Relaxed structures: Fm-3m CaO(100) on R-3c Cr2O3(10-11)

4 cells of CaO(100) on 2 of Cr2O3(10-11), with [001] along [1-210]; the film is strained by +3.1% and −0.7% in the plane and −0.3% along its normal. The learned potential PET-MAD placed the film on the substrate, for up to three pairs of terminations. DFT then relaxed up to 6 Å on each side of the interface, with the rest of the substrate held and the rest of the film rigid, and the same atoms of each slab alone.

The strained slab of Fm-3m CaO(100) alone (32 Ca and 32 O atoms), relaxed in r2SCAN+rVV10:
64
Lattice="4.943 0 0 0 9.5215 0 0 0 30.24" pbc="T T F"
O 1.739 2.187 6.837
Ca 4.212 2.187 6.818
Ca 1.74 4.567 6.818
O 4.211 4.567 6.837
O 1.739 6.948 6.837
Ca 4.212 6.948 6.818
Ca 1.74 9.328 6.818
O 4.211 9.328 6.837
Ca 1.74 2.188 9.162
O 4.211 2.188 9.152
O 1.74 4.568 9.152
Ca 4.212 4.568 9.162
Ca 1.74 6.948 9.162
O 4.211 6.948 9.152
O 1.74 9.329 9.152
Ca 4.212 9.329 9.162
O 1.74 2.188 11.537
Ca 4.211 2.188 11.537
Ca 1.74 4.569 11.537
O 4.211 4.569 11.537
O 1.74 6.949 11.537
Ca 4.211 6.949 11.537
Ca 1.74 9.329 11.537
O 4.211 9.329 11.537
Ca 1.74 2.188 13.926
O 4.211 2.188 13.926
O 1.74 4.569 13.926
Ca 4.211 4.569 13.926
Ca 1.74 6.949 13.926
O 4.211 6.949 13.926
O 1.74 9.329 13.926
Ca 4.211 9.329 13.926
O 1.74 2.188 16.315
Ca 4.211 2.188 16.315
Ca 1.74 4.569 16.315
O 4.211 4.569 16.315
O 1.74 6.949 16.315
Ca 4.211 6.949 16.315
Ca 1.74 9.329 16.315
O 4.211 9.329 16.315
Ca 1.74 2.188 18.704
O 4.211 2.188 18.704
O 1.74 4.569 18.704
Ca 4.211 4.569 18.704
Ca 1.74 6.949 18.704
O 4.211 6.949 18.704
O 1.74 9.329 18.704
Ca 4.211 9.329 18.704
O 1.737 2.188 21.076
Ca 4.215 2.187 21.084
Ca 1.743 4.568 21.084
O 4.208 4.568 21.076
O 1.737 6.948 21.076
Ca 4.215 6.948 21.084
Ca 1.743 9.328 21.084
O 4.208 9.329 21.076
Ca 1.741 2.186 23.433
O 4.21 2.185 23.405
O 1.739 4.566 23.405
Ca 4.213 4.566 23.433
Ca 1.741 6.946 23.433
O 4.21 6.946 23.405
O 1.739 9.326 23.405
Ca 4.213 9.327 23.433
